Relaxed point defects in Ir32Al31Zn (R3m)

Each is one defect in a periodic cell, named by the atoms that it adds and removes. Nearby atoms may have rearranged, and its site needn't be the most stable one. Unless it was free, the lattice is the bulk crystal's, which may come from another functional.

One interstitial H atom (Al31HIr32Zn), relaxed in r2SCAN with the lattice free:
65
Lattice="0.01 0.0058 10.4031 0.0065 -9.8137 3.4622 8.4957 -4.9125 -3.4622" pbc="T T T"
Al 6.265 -3.62 -0.582
Ir 6.435 -6.103 0.224
Ir 4.212 -2.434 0.291
Al 8.498 -12.342 1.133
Al 6.383 -8.579 1.128
Al 4.265 -4.911 1.128
Al 2.064 -1.197 1.133
Zn 8.496 -4.914 1.381
Ir 6.367 -11.026 2.006
Ir 4.317 -7.326 1.986
Ir 2.138 -3.701 2.006
Ir 6.333 -3.657 2.035
Al 4.272 -9.806 2.86
Al 2.147 -6.125 2.86
Al 6.399 -6.124 2.867
Al 0.005 -2.58 2.88
Al 4.214 -2.432 2.884
Ir 0.046 -9.792 3.588
Ir 8.504 -12.339 3.695
Ir 6.398 -8.595 3.739
Ir 2.298 -8.492 3.703
Ir 4.259 -4.889 3.739
Ir 2.069 -1.194 3.695
Ir 0.005 -4.951 3.754
Al 6.388 -11.053 4.595
Al 4.303 -7.334 4.609
Al 2.125 -3.669 4.595
H 7.876 -5.272 5.397
Ir 4.277 -9.812 5.47
Ir 2.144 -6.118 5.47
Ir 6.358 -6.148 5.499
Ir 0.007 -2.503 5.498
Al 0.012 -9.812 5.926
Al 8.506 -12.29 6.346
Al 6.386 -8.617 6.333
Al 0.009 -4.95 6.347
Al 4.234 -4.889 6.333
Al 2.113 -1.216 6.346
Al 2.243 -8.524 6.356
Ir 6.367 -11.046 7.203
Ir 4.297 -7.338 7.225
Ir 2.12 -3.691 7.203
Al 6.353 -13.46 8.083
Al 4.244 -9.811 8.063
Al 2.128 -6.147 8.063
Al 6.465 -6.086 8.074
Al 0.023 -2.496 8.083
Ir 8.504 -12.281 8.95
Ir 4.197 -12.227 8.918
Ir 6.378 -8.603 8.939
Ir 0.012 -4.98 8.918
Ir 4.242 -4.903 8.939
Ir 2.12 -1.222 8.95
Ir 2.174 -8.563 8.966
Al 6.367 -11.027 9.799
Al 4.296 -7.338 9.817
Al 2.137 -3.701 9.799
Ir 6.228 -13.399 10.628
Ir 0.013 -2.635 10.628
Ir 4.259 -9.791 10.672
Ir 2.153 -6.144 10.672
Ir 0.039 -9.796 10.773
Al 4.208 -12.231 11.548
Al 0.015 -4.969 11.548
Al 2.15 -8.577 11.573
